Relaxed surfaces of ZnInRhPd (F-43m)

Miller indices refer to the conventional cell with roughly a = 6.2 Å. A slab's termination, or an adsorbate's site, needn't be the most stable one. Unless it was free, the lattice is the bulk crystal's, which may come from another functional.

A (110) slab (7 In, 7 Pd, 7 Rh and 7 Zn atoms), relaxed in r2SCAN+rVV10:
28
Lattice="4.4044 0 0 0 6.2288 0 0 0 27.5533" pbc="T T F"
In 0 3.084 6.901
Zn 0 0.036 7.151
Rh 2.202 1.57 7.329
Pd 2.202 4.665 7.28
Pd 0 1.588 9.368
Zn 2.202 3.112 9.368
Rh 0 4.651 9.353
In 2.202 6.225 9.414
Zn 0 6.225 11.548
Rh 2.202 1.56 11.602
In 0 3.116 11.56
Pd 2.202 4.662 11.59
Pd 0 1.557 13.777
Zn 2.202 3.11 13.777
Rh 0 4.666 13.777
In 2.202 6.224 13.777
Rh 2.202 1.56 15.951
In 0 3.116 15.994
Pd 2.202 4.662 15.963
Zn 0 6.225 16.006
In 2.202 6.225 18.139
Pd 0 1.588 18.185
Zn 2.202 3.112 18.185
Rh 0 4.651 18.201
Rh 2.202 1.57 20.224
Pd 2.202 4.665 20.274
Zn 0 0.036 20.402
In 0 3.084 20.652

A (331) slab (8 In, 8 Pd, 8 Rh and 8 Zn atoms), relaxed in r2SCAN+rVV10 with the first 12 atoms held:
32
Lattice="4.4044 0 0 2.2022 9.5993 0 0 0 25.4147" pbc="T T F"
Rh 2.202 8.589 10.742
Zn 4.404 7.073 11.1
Pd 2.202 5.557 11.457
In 4.404 4.042 11.814
Rh 2.202 2.526 12.171
Zn 4.404 1.01 12.529
Pd 4.404 9.094 12.886
In 2.202 7.578 13.243
Rh 4.404 6.063 13.6
Zn 2.202 4.547 13.958
Pd 4.404 3.031 14.315
In 2.202 1.516 14.672
In 4.404 2.878 7.323
Pd 2.202 4.311 7.446
Rh 2.202 1.477 8.057
Zn 4.404 0.019 8.245
Pd 4.404 8.133 8.718
In 2.202 6.593 8.752
Rh 4.404 5.07 9.331
Zn 2.202 3.511 9.749
Pd 4.404 2.034 10.04
In 2.202 0.506 10.45
Rh 2.202 9.584 15.042
Zn 4.404 8.12 15.355
Pd 2.202 6.583 15.678
In 4.404 4.979 16.255
Rh 2.202 3.532 16.385
Zn 4.404 2.054 16.862
Pd 2.202 0.552 17.096
Rh 4.404 7.19 17.653
In 2.202 8.726 17.784
Zn 2.202 5.764 18.063

A (111) slab (8 In, 8 Pd, 8 Rh and 8 Zn atoms), relaxed in r2SCAN+rVV10 with the first 14 atoms held:
32
Lattice="4.4044 0 0 0 7.6287 0 0 0 28.7249" pbc="T T F"
In 2.202 1.271 11.665
In 0 5.086 11.665
Rh 0 0 12.564
Rh 2.202 3.814 12.564
Zn 0 2.543 13.463
Zn 2.202 6.357 13.463
Pd 2.202 1.271 14.362
Pd 0 5.086 14.362
In 0 0 15.261
In 2.202 3.814 15.261
Rh 0 2.543 16.161
Rh 2.202 6.357 16.161
Zn 2.202 1.271 17.06
Zn 0 5.086 17.06
Pd 0 0.014 7.541
In 2.202 6.202 7.904
In 0 2.632 7.963
Rh 2.202 1.266 9.018
Rh 0 5.074 9.032
Zn 2.202 3.795 9.744
Zn 0 0.005 9.963
Pd 0 2.558 10.764
Pd 2.202 6.338 10.773
Pd 0 0.067 17.919
Pd 2.202 3.76 17.929
In 2.202 6.351 18.765
In 0 2.561 19.104
Rh 2.202 1.241 19.675
Rh 0 5.126 19.699
Zn 2.202 3.884 20.57
Zn 0 7.612 20.657
Pd 2.202 6.37 21.292

A (221) slab (10 In, 10 Pd, 10 Rh and 10 Zn atoms), relaxed in r2SCAN+rVV10 with the first 16 atoms held:
40
Lattice="4.4044 0 0 0 13.2133 0 0 0 25.2405" pbc="T T F"
In 2.202 0.734 10.803
Zn 0 7.341 10.803
Pd 2.202 5.873 11.323
Rh 0 12.479 11.323
In 0 4.404 11.842
Zn 2.202 11.011 11.842
Rh 2.202 2.936 12.361
Pd 0 9.543 12.361
Zn 0 1.468 12.88
In 2.202 8.075 12.88
Pd 2.202 0 13.399
Rh 0 6.607 13.399
Zn 2.202 5.139 13.918
In 0 11.745 13.918
Pd 0 3.67 14.437
Rh 2.202 10.277 14.437
In 0 2.771 7.502
Pd 2.202 4.206 7.47
Rh 2.202 1.44 8.337
Pd 0 7.972 8.441
In 2.202 6.596 8.566
Zn 0 0.02 8.698
Rh 0 5.083 9.259
Pd 2.202 11.804 9.315
In 0 10.309 9.58
Zn 2.202 3.636 9.853
Pd 0 2.2 10.299
Rh 2.202 8.84 10.293
Zn 0 8.863 14.913
In 2.202 2.137 15.12
Rh 0 0.711 15.427
Pd 2.202 7.399 15.41
In 0 5.872 16.126
Zn 2.202 12.531 16.057
Rh 2.202 4.455 16.388
Pd 0 11.073 16.438
Zn 0 2.945 16.867
Rh 0 8.206 17.309
In 2.202 9.753 17.272
Zn 2.202 6.874 17.868
